Relaxed surfaces of Pt2Si (I4/mmm)

Miller indices refer to the conventional cell with roughly a = 3.9 Å, c = 5.9 Å. A slab's termination, or an adsorbate's site, needn't be the most stable one. Unless it was free, the lattice is the bulk crystal's, which may come from another functional.

A (001) slab with Si beyond the crystal's formula (Pt8Si5), relaxed in r2SCAN:
13
Lattice="3.9452 0 0 0 3.9452 0 0 0 26.1241" pbc="T T F"
Si 0 0 7.144
Pt 1.973 0 8.541
Pt 0 1.973 8.541
Si 1.973 1.973 10.056
Pt 1.973 0 11.562
Pt 0 1.973 11.562
Si 0 0 13.062
Pt 1.973 0 14.562
Pt 0 1.973 14.562
Si 1.973 1.973 16.068
Pt 1.973 0 17.583
Pt 0 1.973 17.583
Si 0 0 18.98

A (001) slab with Si3 beyond the crystal's formula (Pt18Si12), relaxed in r2SCAN:
30
Lattice="3.9452 0 0 0 7.8905 0 0 0 32.0761" pbc="T T F"
Si 0 0 7.615
Pt 1.973 0 8.769
Si 1.973 1.913 10.146
Si 1.973 5.978 10.146
Pt 1.973 3.945 11.412
Pt 0 1.97 11.56
Pt 0 5.92 11.56
Pt 1.973 0 11.678
Si 0 3.945 13.013
Si 0 0 13.106
Pt 1.973 3.945 14.488
Pt 1.973 0 14.6
Pt 0 1.979 14.556
Pt 0 5.912 14.556
Si 1.973 1.973 16.038
Si 1.973 5.918 16.038
Pt 0 1.967 17.52
Pt 1.973 3.945 17.476
Pt 0 5.924 17.52
Pt 1.973 0 17.588
Si 0 3.945 18.97
Si 0 0 19.063
Pt 1.973 3.945 20.398
Pt 0 1.975 20.516
Pt 0 5.915 20.516
Pt 1.973 0 20.664
Si 1.973 2.033 21.93
Si 1.973 5.858 21.93
Pt 1.973 3.945 23.307
Si 0 3.945 24.461

A (001) slab with Pt4 beyond the crystal's formula (Pt20Si8), relaxed in r2SCAN:
28
Lattice="5.5794 0 0 0 5.5794 0 0 0 26.1241" pbc="T T F"
Pt 4.574 1.008 7.292
Pt 1.784 1.782 7.292
Pt 3.796 3.798 7.292
Pt 1.006 4.572 7.292
Si 2.79 0 8.54
Si 0 2.79 8.54
Pt 1.401 1.403 10.136
Pt 4.19 1.387 10.136
Pt 1.389 4.193 10.136
Pt 4.179 4.176 10.136
Si 0 0 11.577
Si 2.79 2.79 11.577
Pt 1.395 1.391 13.062
Pt 4.185 1.398 13.062
Pt 1.395 4.181 13.062
Pt 4.185 4.188 13.062
Si 2.79 0 14.547
Si 0 2.79 14.547
Pt 1.389 1.403 15.988
Pt 4.179 1.387 15.988
Pt 1.401 4.193 15.988
Pt 4.19 4.176 15.988
Si 0 0 17.584
Si 2.79 2.79 17.584
Pt 3.796 1.008 18.832
Pt 1.006 1.782 18.832
Pt 4.574 3.798 18.832
Pt 1.784 4.572 18.832
